Relaxed structures from a DFT study of these cases:
- a 2-atom Mo cluster on monolayer MoS2
- a single Mo adatom on monolayer MoS2
- a 3-atom Mo cluster on monolayer MoS2
- a 4-atom Mo cluster on monolayer MoS2
- a 5-atom Mo cluster on monolayer MoS2
- a 6-atom Mo cluster on monolayer MoS2

They can include metastable forms and reference structures, such as a clean host or a free molecule. Learned potentials proposed many of the starting structures, and made any amorphous part.

A slab (Mo17S32, net moment 6 μB), relaxed in r2SCAN+rVV10:
49
Lattice="12.6896 0 0 6.3448 10.9895 0 0 0 21.6" pbc="T T F"
S 1.583 0.915 1.986
S 4.759 0.916 1.982
S 7.934 0.915 1.986
S 11.103 0.926 2.008
S 3.173 3.666 1.986
S 6.345 3.666 1.986
S 9.526 3.668 2.017
S 12.683 3.668 2.018
S 4.759 6.41 2
S 7.94 6.406 2.009
S 11.104 6.402 2.018
S 14.268 6.406 2.008
S 6.345 9.158 2
S 9.515 9.156 1.986
S 12.692 9.157 1.986
S 15.862 9.158 2
Mo 3.172 0 3.538
Mo 6.344 0 3.539
Mo 1.597 2.739 3.537
Mo 4.758 2.747 3.539
Mo 7.919 2.74 3.536
Mo 11.102 8.256 3.536
Mo 0.003 0.001 3.554
Mo 9.514 0.002 3.554
Mo 11.103 2.747 3.579
Mo 3.171 5.491 3.554
Mo 6.345 5.49 3.554
Mo 9.517 5.495 3.579
Mo 12.69 5.495 3.579
Mo 4.758 8.242 3.554
Mo 7.933 8.244 3.554
Mo 14.272 8.243 3.554
S 1.597 0.91 5.103
S 4.758 0.916 5.091
S 7.921 0.913 5.102
S 11.104 0.902 5.12
S 3.18 3.656 5.101
S 6.338 3.656 5.102
S 4.759 6.409 5.107
S 7.92 6.418 5.121
S 14.288 6.417 5.121
S 6.347 9.159 5.108
S 9.518 9.17 5.103
S 12.687 9.169 5.101
S 15.861 9.159 5.107
S 9.506 3.656 5.151
S 12.702 3.656 5.151
S 11.104 6.425 5.152
Mo 11.102 4.584 6.993

A slab (Mo17S32, net moment 6 μB), relaxed in r2SCAN+rVV10:
49
Lattice="12.6896 0 0 6.3448 10.9895 0 0 0 21.6" pbc="T T F"
S 1.594 0.915 1.993
S 4.758 0.912 1.994
S 7.924 0.916 1.992
S 11.104 0.915 1.988
S 3.172 3.663 1.986
S 6.347 3.662 1.986
S 9.513 3.67 1.992
S 12.693 3.671 1.993
S 4.759 6.413 1.985
S 7.933 6.412 1.995
S 11.103 6.421 2.024
S 14.272 6.412 1.994
S 6.349 9.152 1.992
S 9.527 9.152 2.024
S 12.679 9.152 2.024
S 15.858 9.152 1.992
Mo 0.001 -0.001 3.545
Mo 9.516 0 3.544
Mo 1.588 2.748 3.547
Mo 7.93 2.748 3.548
Mo 11.104 2.749 3.543
Mo 4.759 2.751 3.542
Mo 3.176 5.493 3.541
Mo 6.34 5.492 3.542
Mo 4.759 8.241 3.547
Mo 3.175 0.011 3.559
Mo 6.343 0.011 3.557
Mo 9.507 5.491 3.558
Mo 12.7 5.491 3.559
Mo 7.922 8.235 3.558
Mo 11.103 8.242 3.586
Mo 14.284 8.236 3.558
S 1.576 0.923 5.107
S 4.759 0.934 5.114
S 7.941 0.923 5.107
S 11.103 0.916 5.098
S 3.178 3.667 5.1
S 6.34 3.666 5.101
S 9.517 3.65 5.107
S 12.69 3.65 5.106
S 4.758 6.406 5.1
S 7.914 6.401 5.114
S 14.293 6.402 5.114
S 6.333 9.163 5.107
S 15.873 9.164 5.107
S 11.103 6.362 5.164
S 9.475 9.181 5.164
S 12.731 9.182 5.163
Mo 11.105 8.243 6.832

A slab (Mo17S32, net moment 4 μB), relaxed in r2SCAN+rVV10:
49
Lattice="12.6896 0 0 6.3448 10.9895 0 0 0 21.6" pbc="T T F"
S 1.591 0.927 1.986
S 4.756 0.915 1.991
S 7.916 0.905 1.976
S 11.101 0.906 1.965
S 3.166 3.677 2.014
S 6.328 3.656 1.977
S 9.503 3.655 1.966
S 12.689 3.669 2.021
S 4.738 6.408 1.991
S 7.922 6.412 1.966
S 11.108 6.407 2.02
S 12.699 9.146 2.012
S 15.85 9.141 1.99
S 6.345 9.158 1.976
S 9.529 9.157 1.986
S 14.245 6.393 2.089
Mo 9.516 0 3.526
Mo 12.688 0 3.531
Mo 7.919 2.74 3.529
Mo 11.075 2.726 3.528
Mo 6.344 5.494 3.527
Mo 9.485 5.481 3.528
Mo 4.765 8.246 3.542
Mo 7.931 8.241 3.531
Mo 9.513 10.987 3.542
Mo 1.597 2.742 3.558
Mo 4.755 2.745 3.552
Mo 3.194 5.499 3.592
Mo 12.648 5.471 3.586
Mo 11.105 8.255 3.557
Mo 14.29 8.26 3.592
Mo 12.686 10.988 3.551
S 1.584 0.9 5.099
S 4.753 0.912 5.103
S 7.932 0.917 5.09
S 11.094 0.901 5.084
S 3.18 3.651 5.125
S 6.347 3.663 5.09
S 9.497 3.651 5.082
S 4.809 6.42 5.106
S 7.914 6.41 5.085
S 6.353 9.162 5.089
S 9.503 9.164 5.099
S 12.683 9.17 5.124
S 15.895 9.197 5.105
S 12.653 3.574 5.156
S 11.008 6.423 5.154
S 14.559 6.575 5.371
Mo 12.81 5.564 6.408

A slab (Mo17S32, net moment 4 μB), relaxed in PBEsol:
49
Lattice="12.5632 0 0 6.2816 10.8801 0 0 0 21.3849" pbc="T T F"
S 7.84 0.903 1.946
S 10.996 0.904 1.935
S 6.272 3.618 1.946
S 9.408 3.618 1.931
S 4.705 6.344 1.943
S 7.851 6.351 1.936
S 6.287 9.07 1.944
S 15.698 9.062 1.943
S 1.572 0.917 1.956
S 4.708 0.905 1.957
S 3.137 3.627 1.963
S 12.566 3.656 1.999
S 11.02 6.334 1.999
S 14.119 6.338 2.002
S 9.432 9.063 1.956
S 12.561 9.064 1.963
Mo 9.423 0.002 3.495
Mo 12.563 0.003 3.505
Mo 1.58 2.722 3.527
Mo 4.708 2.718 3.519
Mo 7.846 2.717 3.505
Mo 10.961 2.716 3.497
Mo 3.159 5.434 3.524
Mo 6.283 5.439 3.495
Mo 9.403 5.414 3.497
Mo 4.714 8.162 3.501
Mo 7.854 8.158 3.505
Mo 10.999 8.167 3.527
Mo 14.137 8.179 3.523
Mo 9.419 10.878 3.513
Mo 12.56 10.879 3.519
Mo 12.572 5.445 3.563
S 1.568 0.896 5.074
S 4.707 0.904 5.074
S 7.855 0.906 5.063
S 10.982 0.901 5.057
S 3.144 3.626 5.087
S 6.283 3.63 5.063
S 9.414 3.622 5.068
S 7.842 6.341 5.057
S 4.74 6.353 5.063
S 6.282 9.067 5.06
S 9.412 9.07 5.074
S 12.564 9.07 5.087
S 15.724 9.089 5.063
S 12.518 3.552 5.163
S 10.906 6.345 5.164
S 14.292 6.439 5.206
Mo 12.595 5.457 6.389

A slab (Mo17S32, net moment 4 μB), relaxed in rev-vdW-DF2:
49
Lattice="12.6803 0 0 6.3402 10.9815 0 0 0 21.5842" pbc="T T F"
S 1.588 0.927 1.97
S 4.753 0.914 1.976
S 7.911 0.907 1.963
S 11.094 0.91 1.953
S 3.164 3.675 1.993
S 6.326 3.652 1.963
S 9.498 3.654 1.956
S 12.68 3.675 2.011
S 4.736 6.403 1.973
S 7.92 6.407 1.953
S 11.107 6.398 2.011
S 9.522 9.148 1.97
S 12.69 9.139 1.993
S 15.838 9.136 1.973
S 6.341 9.152 1.961
S 14.236 6.389 2.062
Mo 9.509 0 3.524
Mo 12.679 0.001 3.528
Mo 4.751 2.744 3.548
Mo 7.915 2.739 3.53
Mo 11.066 2.727 3.532
Mo 6.34 5.489 3.524
Mo 9.48 5.474 3.532
Mo 4.76 8.239 3.537
Mo 7.925 8.234 3.528
Mo 9.505 10.979 3.537
Mo 12.677 10.979 3.548
Mo 1.597 2.744 3.552
Mo 3.187 5.492 3.581
Mo 12.654 5.475 3.591
Mo 11.101 8.247 3.552
Mo 14.275 8.25 3.581
S 1.583 0.9 5.107
S 4.749 0.912 5.11
S 7.926 0.915 5.1
S 11.085 0.898 5.096
S 9.491 3.649 5.099
S 3.175 3.652 5.132
S 6.34 3.661 5.1
S 4.8 6.414 5.111
S 7.905 6.406 5.096
S 6.346 9.155 5.098
S 9.497 9.156 5.107
S 12.675 9.16 5.133
S 15.88 9.186 5.111
S 12.644 3.571 5.177
S 11 6.42 5.178
S 14.529 6.558 5.372
Mo 12.776 5.546 6.393

A slab (Mo18S32), relaxed in r2SCAN+rVV10:
50
Lattice="12.6896 0 0 6.3448 10.9895 0 0 0 21.6" pbc="T T F"
S 1.587 0.915 2
S 4.757 0.915 2
S 7.934 0.917 1.994
S 11.101 0.916 1.994
S 3.173 3.667 2.001
S 6.347 3.665 1.994
S 9.516 3.663 1.993
S 12.688 3.667 1.994
S 4.758 6.412 2.004
S 7.93 6.408 1.994
S 11.106 6.407 1.994
S 14.277 6.411 2.005
S 6.343 9.157 2.001
S 9.517 9.159 2
S 12.693 9.156 2
S 15.863 9.157 2.004
Mo 9.515 0.008 3.549
Mo 7.931 2.748 3.55
Mo 11.103 2.748 3.549
Mo 6.351 5.489 3.549
Mo 9.518 5.494 3.549
Mo 3.172 0 3.557
Mo 6.348 0.002 3.552
Mo 12.685 0.001 3.553
Mo 4.762 2.749 3.553
Mo 14.272 2.75 3.552
Mo 3.173 5.493 3.563
Mo 12.683 5.491 3.55
Mo 4.76 8.243 3.563
Mo 7.929 8.238 3.553
Mo 11.104 8.237 3.552
Mo 14.275 8.243 3.563
S 1.583 0.919 5.107
S 4.763 0.918 5.108
S 7.927 0.923 5.112
S 11.104 0.923 5.108
S 3.172 3.654 5.114
S 6.35 3.656 5.112
S 9.518 3.664 5.103
S 12.685 3.659 5.11
S 4.758 6.411 5.134
S 7.938 6.407 5.108
S 11.097 6.409 5.11
S 14.279 6.412 5.134
S 6.352 9.162 5.115
S 9.518 9.154 5.107
S 12.681 9.163 5.114
S 15.862 9.157 5.133
Mo 15.862 7.331 7.124
Mo 15.854 7.349 9.127

A slab (Mo18S32), relaxed in r2SCAN+rVV10:
50
Lattice="12.6896 0 0 6.3448 10.9895 0 0 0 21.6" pbc="T T F"
S 1.589 0.915 2.005
S 4.757 0.911 2.002
S 7.932 0.917 2.003
S 11.105 0.916 2.004
S 3.172 3.665 1.99
S 6.346 3.665 1.991
S 9.518 3.664 2.004
S 12.691 3.664 2.004
S 4.759 6.411 1.991
S 7.932 6.408 1.991
S 11.104 6.414 2.004
S 14.277 6.409 1.99
S 6.343 9.16 1.992
S 9.519 9.159 1.997
S 12.685 9.159 2.002
S 15.864 9.158 1.991
Mo 4.759 2.756 3.538
Mo 3.173 5.495 3.547
Mo 6.345 5.495 3.547
Mo 4.758 8.242 3.547
Mo 7.923 8.238 3.54
Mo 14.284 8.238 3.538
Mo 6.349 0.002 3.557
Mo 1.593 2.75 3.557
Mo 11.104 2.748 3.559
Mo 7.927 2.751 3.557
Mo 9.516 5.498 3.558
Mo 12.695 5.5 3.557
Mo 11.098 8.245 3.566
Mo 6.347 10.987 3.558
Mo 9.517 10.983 3.566
Mo 15.863 10.984 3.558
S 1.58 0.92 5.123
S 4.759 0.904 5.131
S 7.937 0.92 5.123
S 11.104 0.913 5.112
S 3.178 3.67 5.109
S 6.34 3.67 5.11
S 9.516 3.665 5.112
S 12.694 3.666 5.111
S 4.758 6.411 5.1
S 7.924 6.408 5.112
S 11.104 6.403 5.123
S 14.284 6.411 5.109
S 6.339 9.153 5.112
S 9.507 9.152 5.119
S 12.68 9.164 5.131
S 15.865 9.15 5.11
Mo 11.742 10.443 7.231
Mo 10.009 9.441 7.592

A slab (Mo18S32), relaxed in r2SCAN+rVV10:
50
Lattice="12.6896 0 0 6.3448 10.9895 0 0 0 21.6" pbc="T T F"
S 1.585 0.918 2.005
S 4.759 0.915 1.997
S 7.931 0.915 1.992
S 11.105 0.911 1.997
S 3.17 3.663 2.007
S 6.342 3.663 1.998
S 9.515 3.661 1.994
S 12.693 3.662 1.99
S 4.751 6.41 2.005
S 7.926 6.413 1.999
S 11.104 6.414 1.993
S 14.28 6.412 1.997
S 6.341 9.165 2.005
S 9.516 9.16 1.997
S 12.691 9.159 1.992
S 15.863 9.157 1.996
Mo 11.102 2.745 3.544
Mo 12.692 5.498 3.544
Mo 14.275 8.247 3.549
Mo 12.694 10.987 3.548
Mo 15.857 10.988 3.549
Mo 12.687 0.002 3.563
Mo 4.763 2.743 3.556
Mo 7.929 2.744 3.551
Mo 14.27 2.75 3.559
Mo 6.342 5.495 3.557
Mo 9.517 5.495 3.551
Mo 15.859 5.498 3.563
Mo 7.93 8.245 3.556
Mo 11.106 8.245 3.55
Mo 17.445 8.244 3.559
Mo 9.523 10.988 3.555
S 1.604 0.908 5.137
S 4.767 0.911 5.118
S 7.931 0.913 5.107
S 11.093 0.915 5.118
S 3.188 3.652 5.137
S 6.352 3.663 5.113
S 9.515 3.664 5.107
S 12.685 3.666 5.108
S 4.761 6.415 5.118
S 7.932 6.411 5.108
S 11.101 6.412 5.107
S 14.271 6.421 5.118
S 6.342 9.153 5.118
S 9.52 9.152 5.112
S 12.692 9.16 5.107
S 15.856 9.162 5.11
Mo 2.164 2.41 7.243
Mo 13.118 3.411 7.589

A slab (Mo18S32), relaxed in r2SCAN+rVV10:
50
Lattice="12.6896 0 0 6.3448 10.9895 0 0 0 21.6" pbc="T T F"
S 1.586 0.916 1.997
S 4.762 0.915 1.998
S 7.931 0.919 1.995
S 11.1 0.915 1.998
S 3.174 3.667 1.998
S 6.346 3.664 1.995
S 9.516 3.664 1.995
S 12.688 3.667 1.998
S 4.761 6.409 1.995
S 7.931 6.409 1.995
S 11.101 6.409 1.995
S 14.276 6.412 2.002
S 6.343 9.155 1.998
S 9.519 9.155 1.998
S 12.691 9.157 2.003
S 15.861 9.157 2.003
Mo -0.001 -0.001 3.553
Mo 3.174 0 3.553
Mo 6.355 0.009 3.554
Mo 9.508 0.009 3.554
Mo 1.586 2.749 3.554
Mo 4.76 2.748 3.552
Mo 7.931 2.749 3.552
Mo 11.102 2.748 3.552
Mo 3.184 5.5 3.554
Mo 6.346 5.494 3.552
Mo 9.515 5.494 3.552
Mo 12.678 5.499 3.554
Mo 4.762 8.229 3.553
Mo 7.931 8.24 3.552
Mo 11.101 8.229 3.553
Mo 14.276 8.241 3.552
S 1.586 0.916 5.108
S 4.757 0.919 5.108
S 7.931 0.926 5.12
S 11.105 0.919 5.108
S 3.175 3.661 5.108
S 6.346 3.664 5.108
S 9.516 3.664 5.109
S 12.687 3.66 5.108
S 4.768 6.405 5.119
S 7.931 6.409 5.108
S 11.094 6.405 5.119
S 14.275 6.399 5.138
S 6.348 9.157 5.108
S 9.514 9.157 5.108
S 12.679 9.164 5.136
S 15.873 9.164 5.135
Mo 14.276 8.25 7
Mo 14.275 8.304 9.028

A slab (Mo18S32), relaxed in r2SCAN+rVV10:
50
Lattice="12.6896 0 0 6.3448 10.9895 0 0 0 21.6" pbc="T T F"
S 1.606 0.901 1.95
S 11.116 0.909 1.936
S 12.712 3.597 1.888
S 11.059 6.421 1.89
S 14.287 6.404 1.881
S 6.368 9.149 1.95
S 12.659 9.192 1.89
S 15.931 9.171 1.888
S 4.766 0.936 1.97
S 7.929 0.923 1.951
S 3.169 3.692 1.986
S 6.343 3.664 1.961
S 9.51 3.661 1.951
S 4.732 6.399 1.986
S 7.918 6.394 1.97
S 9.509 9.163 1.951
Mo 12.676 5.478 3.37
Mo 14.283 8.262 3.37
Mo 3.184 0 3.515
Mo 7.932 2.747 3.52
Mo 11.114 2.742 3.484
Mo 14.264 2.738 3.508
Mo 4.779 2.775 3.525
Mo 6.332 5.463 3.524
Mo 9.529 5.486 3.504
Mo 15.785 5.54 3.533
Mo 7.937 8.233 3.515
Mo 11.118 8.234 3.467
Mo 17.451 8.257 3.508
Mo 6.354 10.984 3.501
Mo 12.703 10.983 3.505
Mo 15.871 10.983 3.484
S 12.716 3.718 5.018
S 11.202 6.41 5.037
S 12.739 9.072 5.037
S 15.828 9.108 5.017
S 1.585 0.906 5.062
S 4.777 0.915 5.066
S 7.949 0.901 5.057
S 11.107 0.914 5.05
S 3.121 3.698 5.093
S 6.351 3.66 5.104
S 9.539 3.656 5.057
S 4.704 6.437 5.092
S 7.941 6.395 5.065
S 9.546 9.142 5.051
S 6.353 9.164 5.062
Mo 13.844 6.659 5.5
Mo 15.567 5.666 6.482
S 14.098 6.509 7.963

A slab (Mo18S32), relaxed in PBEsol:
50
Lattice="12.5632 0 0 6.2816 10.8801 0 0 0 21.3849" pbc="T T F"
S 1.567 0.911 1.96
S 4.71 0.908 1.952
S 7.867 0.915 1.952
S 10.997 0.907 1.967
S 3.142 3.63 1.96
S 6.279 3.629 1.961
S 9.425 3.63 1.968
S 12.567 3.629 1.969
S 4.712 6.347 1.962
S 7.852 6.34 1.958
S 10.995 6.342 1.961
S 14.137 6.346 1.96
S 6.276 9.07 1.958
S 9.418 9.064 1.951
S 12.564 9.064 1.952
S 15.705 9.063 1.961
Mo 6.291 0.006 3.497
Mo 1.579 2.723 3.523
Mo 4.708 2.721 3.51
Mo 7.85 2.722 3.522
Mo 10.995 2.721 3.526
Mo 3.143 5.441 3.52
Mo 6.282 5.44 3.519
Mo 9.423 5.444 3.525
Mo 12.57 5.446 3.523
Mo 4.711 8.16 3.519
Mo 7.842 8.154 3.512
Mo 10.989 8.162 3.515
Mo 14.133 8.156 3.51
Mo 6.286 10.879 3.525
Mo 9.422 10.876 3.515
Mo 15.705 10.877 3.521
S 1.572 0.906 5.089
S 4.72 0.855 5.09
S 7.854 0.908 5.082
S 10.994 0.905 5.081
S 3.146 3.63 5.084
S 6.276 3.627 5.08
S 9.422 3.629 5.081
S 12.569 3.63 5.08
S 4.712 6.347 5.077
S 7.849 6.344 5.085
S 10.993 6.348 5.09
S 14.139 6.349 5.084
S 6.278 9.065 5.085
S 9.416 9.064 5.065
S 12.524 9.1 5.09
S 15.702 9.062 5.08
Mo 11.51 10.272 7.156
Mo 9.826 9.3 7.438

A slab (Mo18S32), relaxed in rev-vdW-DF2:
50
Lattice="12.6803 0 0 6.3402 10.9815 0 0 0 21.5842" pbc="T T F"
S 1.584 0.919 1.986
S 4.754 0.915 1.978
S 7.938 0.922 1.977
S 11.1 0.916 1.99
S 3.171 3.664 1.982
S 6.338 3.662 1.982
S 9.513 3.664 1.99
S 12.684 3.663 1.992
S 4.755 6.406 1.985
S 7.925 6.399 1.98
S 11.098 6.403 1.986
S 14.269 6.405 1.982
S 9.507 9.149 1.977
S 12.68 9.15 1.978
S 15.851 9.148 1.982
S 6.334 9.154 1.98
Mo 6.349 0.005 3.534
Mo 4.752 2.748 3.542
Mo 7.913 8.229 3.542
Mo 14.266 8.232 3.542
Mo 1.593 2.748 3.556
Mo 7.923 2.748 3.553
Mo 11.098 2.747 3.558
Mo 3.171 5.492 3.553
Mo 6.34 5.49 3.551
Mo 9.511 5.495 3.557
Mo 12.687 5.497 3.556
Mo 4.755 8.236 3.551
Mo 11.092 8.238 3.552
Mo 6.344 10.98 3.557
Mo 9.51 10.978 3.552
Mo 15.852 10.978 3.553
S 1.585 0.916 5.132
S 4.765 0.871 5.134
S 7.929 0.918 5.122
S 11.096 0.913 5.123
S 3.176 3.664 5.126
S 6.335 3.661 5.121
S 9.509 3.663 5.123
S 12.686 3.664 5.123
S 4.756 6.406 5.119
S 7.921 6.403 5.126
S 11.096 6.405 5.132
S 14.271 6.409 5.126
S 6.335 9.149 5.126
S 9.5 9.145 5.108
S 15.848 9.147 5.121
S 12.647 9.182 5.134
Mo 11.603 10.359 7.264
Mo 9.913 9.384 7.529

A slab (Mo18S32), relaxed in PBEsol:
50
Lattice="12.5632 0 0 6.2816 10.8801 0 0 0 21.3849" pbc="T T F"
S 1.57 0.907 1.96
S 4.715 0.907 1.96
S 7.852 0.908 1.958
S 10.989 0.907 1.96
S 3.142 3.63 1.96
S 6.283 3.627 1.956
S 9.421 3.627 1.956
S 12.562 3.63 1.96
S 4.713 6.346 1.958
S 7.852 6.346 1.956
S 10.992 6.346 1.958
S 14.134 6.349 1.963
S 6.28 9.064 1.96
S 9.424 9.064 1.96
S 12.565 9.066 1.963
S 15.702 9.066 1.963
Mo 6.289 0.004 3.519
Mo 9.415 0.004 3.519
Mo 4.714 2.722 3.517
Mo 7.852 2.723 3.516
Mo 10.99 2.722 3.517
Mo 14.134 2.722 3.518
Mo 3.148 5.444 3.519
Mo 6.284 5.439 3.516
Mo 9.42 5.439 3.516
Mo 12.556 5.444 3.519
Mo 4.712 8.152 3.519
Mo 7.852 8.157 3.517
Mo 10.993 8.152 3.518
Mo 14.133 8.16 3.516
Mo 9.425 10.879 3.517
Mo 18.843 10.879 3.517
S 1.57 0.906 5.074
S 4.71 0.91 5.076
S 7.852 0.914 5.085
S 10.994 0.91 5.076
S 3.143 3.624 5.076
S 6.284 3.628 5.076
S 9.42 3.628 5.077
S 12.561 3.624 5.076
S 4.718 6.343 5.085
S 7.852 6.344 5.077
S 10.986 6.343 5.085
S 14.133 6.341 5.104
S 6.285 9.066 5.076
S 9.419 9.066 5.076
S 12.557 9.07 5.104
S 15.71 9.07 5.104
Mo 14.133 8.164 6.962
Mo 14.129 8.187 8.915

A slab (Mo18S32), relaxed in rev-vdW-DF2:
50
Lattice="12.6803 0 0 6.3402 10.9815 0 0 0 21.5842" pbc="T T F"
S 1.585 0.916 1.986
S 4.759 0.915 1.985
S 7.924 0.918 1.982
S 11.093 0.915 1.984
S 3.171 3.663 1.985
S 6.341 3.66 1.98
S 9.509 3.661 1.981
S 12.679 3.662 1.985
S 4.756 6.405 1.982
S 7.926 6.406 1.981
S 11.093 6.404 1.981
S 14.266 6.404 1.984
S 6.339 9.148 1.985
S 9.511 9.148 1.984
S 12.679 9.153 1.984
S 15.852 9.151 1.984
Mo 7.925 2.748 3.55
Mo 6.343 5.489 3.548
Mo 14.264 8.235 3.541
Mo 3.172 -0.001 3.551
Mo 6.348 0.005 3.553
Mo 9.502 0.006 3.551
Mo 1.585 2.748 3.553
Mo 4.758 2.747 3.55
Mo 11.093 2.747 3.551
Mo 3.178 5.495 3.553
Mo 9.508 5.489 3.55
Mo 12.672 5.495 3.551
Mo 4.756 8.226 3.552
Mo 7.925 8.233 3.552
Mo 11.095 8.227 3.55
Mo 19.019 10.98 3.552
S 1.585 0.914 5.118
S 4.754 0.918 5.12
S 7.926 0.924 5.127
S 11.095 0.918 5.12
S 3.173 3.659 5.12
S 6.342 3.662 5.119
S 9.509 3.661 5.12
S 12.678 3.659 5.12
S 4.764 6.402 5.127
S 7.924 6.403 5.12
S 11.089 6.402 5.127
S 14.265 6.404 5.141
S 6.342 9.151 5.12
S 9.509 9.151 5.119
S 12.678 9.152 5.14
S 15.851 9.152 5.139
Mo 14.265 8.242 7.078
Mo 14.263 8.283 9.03

A slab (Mo19S32, net moment 2 μB), relaxed in r2SCAN+rVV10:
51
Lattice="12.6896 0 0 6.3448 10.9895 0 0 0 21.6" pbc="T T F"
S 1.577 0.921 1.981
S 4.764 0.905 1.991
S 7.93 0.933 2.043
S 11.097 0.918 1.992
S 3.177 3.665 1.985
S 6.374 3.664 2.035
S 9.511 3.655 2.026
S 12.693 3.66 1.991
S 4.748 6.41 1.982
S 7.932 6.412 1.987
S 11.106 6.406 1.985
S 14.279 6.408 1.995
S 6.338 9.159 1.984
S 9.515 9.151 1.972
S 12.697 9.158 1.989
S 15.855 9.155 1.993
Mo 12.684 0 3.543
Mo 1.592 2.747 3.545
Mo 4.761 2.745 3.527
Mo 12.69 5.492 3.546
Mo 7.929 8.246 3.539
Mo 11.1 8.239 3.535
Mo 17.444 8.24 3.542
Mo 9.496 10.974 3.528
Mo 12.683 10.974 3.55
Mo 7.944 2.747 3.584
Mo 11.118 2.734 3.551
Mo 3.174 5.493 3.55
Mo 6.334 5.534 3.553
Mo 9.515 5.516 3.55
Mo 14.278 8.238 3.553
Mo 15.87 10.979 3.557
S 1.58 0.91 5.093
S 4.731 0.914 5.082
S 11.109 0.908 5.115
S 3.186 3.655 5.106
S 9.572 3.706 5.142
S 12.704 3.662 5.102
S 4.746 6.432 5.111
S 7.93 6.431 5.104
S 11.11 6.422 5.098
S 14.276 6.404 5.103
S 12.675 9.141 5.104
S 15.87 9.143 5.106
S 6.343 9.16 5.093
S 9.512 9.156 5.091
S 6.285 3.777 5.236
S 7.96 0.786 5.291
Mo 7.889 2.701 6.531
Mo 6.087 0.953 7.092
Mo 5.662 2.968 7.471

A slab (Mo19S32, net moment 2 μB), relaxed in r2SCAN+rVV10:
51
Lattice="12.6896 0 0 6.3448 10.9895 0 0 0 21.6" pbc="T T F"
S 1.593 0.922 1.989
S 4.752 0.922 1.988
S 7.931 0.913 2.002
S 11.103 0.914 2.005
S 3.172 3.664 2.014
S 6.335 3.661 2.011
S 9.519 3.652 1.99
S 12.699 3.661 2.014
S 4.754 6.409 2.013
S 7.909 6.411 1.973
S 11.127 6.412 1.974
S 14.28 6.41 2.014
S 6.337 9.151 1.985
S 9.518 9.157 1.981
S 12.697 9.152 1.988
S 15.862 9.165 2.016
Mo 7.921 2.75 3.541
Mo 11.112 2.75 3.545
Mo 9.517 5.518 3.51
Mo 7.929 8.24 3.534
Mo 11.105 8.24 3.536
Mo 6.369 10.98 3.534
Mo 9.517 10.986 3.544
Mo 12.665 10.983 3.536
Mo 9.516 0.011 3.574
Mo 1.591 2.738 3.568
Mo 4.753 2.738 3.567
Mo 3.172 5.493 3.571
Mo 6.345 5.495 3.561
Mo 12.687 5.495 3.564
Mo 4.759 8.245 3.562
Mo 14.275 8.246 3.564
S 1.594 0.899 5.11
S 4.75 0.9 5.111
S 7.907 0.903 5.128
S 11.128 0.897 5.128
S 3.173 3.659 5.126
S 9.515 3.732 5.113
S 4.763 6.416 5.119
S 7.942 6.419 5.096
S 11.091 6.417 5.097
S 14.273 6.415 5.12
S 9.517 9.15 5.089
S 6.363 9.154 5.103
S 12.673 9.156 5.103
S 15.864 9.154 5.127
S 6.332 3.665 5.16
S 12.704 3.662 5.162
Mo 8.3 2.602 6.868
Mo 10.741 2.603 6.86
Mo 9.524 1.472 8.361

A slab (Mo19S32, net moment 2 μB), relaxed in r2SCAN+rVV10:
51
Lattice="12.6896 0 0 6.3448 10.9895 0 0 0 21.6" pbc="T T F"
S 1.581 0.919 1.985
S 4.759 0.906 1.981
S 7.932 0.909 1.983
S 11.108 0.906 1.983
S 3.179 3.674 1.992
S 6.351 3.663 1.971
S 9.514 3.662 1.986
S 12.673 3.687 2.035
S 4.757 6.418 1.986
S 7.936 6.414 1.984
S 11.115 6.409 2.026
S 14.264 6.406 2.039
S 6.346 9.163 1.995
S 9.52 9.162 1.992
S 12.69 9.151 1.992
S 15.867 9.152 1.991
Mo 3.169 0.006 3.545
Mo 4.781 2.738 3.528
Mo 7.928 2.744 3.538
Mo 14.275 2.749 3.53
Mo 3.19 5.501 3.55
Mo 6.349 5.494 3.534
Mo 9.501 5.481 3.55
Mo 7.933 8.244 3.546
Mo 12.691 10.985 3.543
Mo 15.865 10.986 3.541
Mo 12.69 0.004 3.552
Mo 11.073 2.719 3.554
Mo 12.686 5.508 3.581
Mo 4.762 8.245 3.552
Mo 11.107 8.26 3.553
Mo 14.281 8.257 3.557
S 1.588 0.931 5.11
S 4.766 0.914 5.094
S 7.93 0.913 5.093
S 11.09 0.895 5.112
S 3.187 3.644 5.082
S 6.349 3.66 5.091
S 9.497 3.652 5.103
S 4.783 6.407 5.105
S 7.919 6.41 5.098
S 11.042 6.433 5.147
S 6.351 9.161 5.104
S 9.511 9.171 5.102
S 12.692 9.167 5.115
S 15.873 9.17 5.108
S 12.62 3.55 5.24
S 14.374 6.495 5.281
Mo 12.759 5.47 6.53
Mo 15.165 4.776 7.103
Mo 13.63 3.408 7.479

A slab (Mo19S32, net moment 2 μB), relaxed in r2SCAN+rVV10:
51
Lattice="12.6896 0 0 6.3448 10.9895 0 0 0 21.6" pbc="T T F"
S 1.593 0.922 1.987
S 4.758 0.919 1.994
S 7.925 0.922 1.987
S 11.103 0.933 2.008
S 3.169 3.663 1.999
S 6.348 3.664 1.999
S 9.528 3.665 2.019
S 12.679 3.665 2.019
S 4.759 6.408 1.999
S 7.932 6.409 1.993
S 11.103 6.421 1.99
S 14.274 6.409 1.993
S 6.342 9.15 1.987
S 9.517 9.163 1.991
S 12.69 9.163 1.991
S 15.865 9.151 1.988
Mo 9.529 5.516 3.55
Mo 7.933 8.242 3.545
Mo 11.103 8.25 3.55
Mo 14.274 8.242 3.545
Mo 6.36 10.988 3.538
Mo 15.847 10.988 3.538
Mo 3.172 0.002 3.551
Mo 6.345 0.002 3.55
Mo 1.589 2.734 3.558
Mo 4.759 2.748 3.552
Mo 7.928 2.734 3.558
Mo 11.104 2.746 3.561
Mo 6.348 5.494 3.554
Mo 12.678 5.516 3.55
Mo 15.859 5.494 3.554
Mo 4.759 8.242 3.552
S 1.583 0.909 5.113
S 4.759 0.915 5.107
S 7.934 0.909 5.113
S 3.178 3.662 5.108
S 6.339 3.661 5.108
S 4.759 6.411 5.107
S 7.932 6.42 5.106
S 11.103 6.427 5.116
S 14.275 6.42 5.106
S 6.351 9.156 5.103
S 9.517 9.161 5.103
S 12.69 9.162 5.103
S 15.855 9.156 5.103
S 11.104 0.8 5.19
S 9.478 3.682 5.159
S 12.728 3.682 5.16
Mo 11.103 2.649 6.63
Mo 11.101 0.465 7.738
Mo 11.099 2.141 8.958
